Relaxed structures from a DFT study of the bcc Mo(110) / 7.5 Cl atoms per nm² / CsCl-type NiAl(110) junction

They can include metastable forms and reference structures, such as a clean host or a free molecule. Learned potentials proposed many of the starting structures, and made any amorphous part.

One of the parted halves (Cl4Mo45), relaxed in r2SCAN with the first 18 atoms held:
49
Lattice="8.3886 0 0 -2.7962 7.9089 0 0 0 37" pbc="T T F"
Mo 0.932 1.318 6.5
Mo 3.728 1.318 6.5
Mo 6.524 1.318 6.5
Mo 0 3.954 6.5
Mo 2.796 3.954 6.5
Mo 5.592 3.954 6.5
Mo -0.932 6.591 6.5
Mo 1.864 6.591 6.5
Mo 4.66 6.591 6.5
Mo 0 0 8.679
Mo 2.796 0 8.679
Mo 5.592 0 8.679
Mo -0.932 2.636 8.679
Mo 1.864 2.636 8.679
Mo 4.66 2.636 8.679
Mo -1.864 5.273 8.679
Mo 0.932 5.273 8.679
Mo 3.728 5.273 8.679
Mo 0.925 1.32 10.87
Mo 3.735 1.316 10.87
Mo 6.524 1.318 10.866
Mo 5.604 3.943 10.862
Mo 0.005 3.95 10.857
Mo 2.791 3.956 10.863
Mo -0.928 6.588 10.863
Mo 1.859 6.595 10.857
Mo 4.648 6.601 10.862
Mo 3.745 5.267 13.012
Mo 6.509 5.279 13.011
Mo 5.579 0.013 13.106
Mo -0.92 2.624 13.106
Mo 1.889 2.643 13.054
Mo 4.665 2.657 13.054
Mo 0.932 5.272 13.069
Mo -0.024 7.903 13.054
Mo 5.587 7.888 13.053
Mo 2.765 3.94 15.123
Mo -0.051 4.011 15.104
Mo 5.547 3.984 15.138
Mo 1.915 6.534 15.104
Mo -0.902 6.605 15.123
Mo 4.706 6.562 15.137
Mo 0.978 1.34 15.241
Mo 3.678 1.291 15.243
Mo 6.524 1.318 15.162
Cl 7.865 0.253 17.058
Cl 5.18 2.383 17.059
Cl 1.265 3.215 17.073
Cl 0.6 7.329 17.074

One of the parted halves (Al31ClNi31), relaxed in r2SCAN with the first 24 atoms held:
63
Lattice="8.3886 0 0 -2.7962 7.9089 0 0 0 37" pbc="T T F"
Al 5.624 0.129 26.086
Ni 3.294 0.788 26.086
Al 0.964 1.447 26.086
Ni 7.022 2.106 26.086
Al 4.692 2.765 26.086
Ni 2.362 3.424 26.086
Al 0.032 4.083 26.086
Ni 6.09 4.742 26.086
Al 3.76 5.401 26.086
Ni 1.43 6.06 26.086
Al -0.901 6.719 26.086
Ni 5.158 7.378 26.086
Ni 1.43 0.129 28.141
Al 7.488 0.788 28.141
Ni 5.158 1.447 28.141
Al 2.828 2.106 28.141
Ni 0.498 2.765 28.141
Al 6.556 3.424 28.141
Ni 4.226 4.083 28.141
Al 1.896 4.742 28.141
Ni -0.435 5.401 28.141
Al 5.624 6.06 28.141
Ni 3.294 6.719 28.141
Al 0.964 7.378 28.141
Cl 3.302 6.662 16.237
Ni 5.641 0.029 18.123
Al 3.686 5.613 18.117
Al 7.475 0.777 19.742
Al 2.829 2.11 19.803
Al 6.564 3.427 19.816
Al 0.971 7.384 19.757
Ni 4.215 4.132 19.853
Al 1.831 4.689 19.91
Al 5.708 6.079 19.908
Ni 5.152 1.468 19.98
Ni 1.437 0.155 20.051
Ni 0.482 2.724 20.058
Ni -0.418 5.405 20.068
Ni 3.308 6.684 20.106
Al 4.689 2.777 21.936
Al 5.614 0.157 21.99
Ni 3.297 0.792 21.964
Al 0.96 1.442 22.004
Ni 7.017 2.1 21.968
Ni 2.368 3.411 21.977
Al 0.033 4.078 22.005
Ni 6.096 4.735 21.976
Al 3.772 5.372 21.999
Ni 1.444 6.077 21.97
Al -0.894 6.726 22.003
Ni 5.141 7.386 21.966
Ni 1.43 0.127 24.047
Al 7.485 0.787 24.03
Ni 5.156 1.454 24.034
Al 2.829 2.104 24.027
Al 6.556 3.423 24.027
Ni 4.23 4.074 24.026
Al 1.899 4.741 24.028
Al 5.623 6.059 24.028
Ni 3.292 6.72 24.034
Al 0.965 7.383 24.029
Ni 0.492 2.763 24.053
Ni -0.427 5.403 24.052
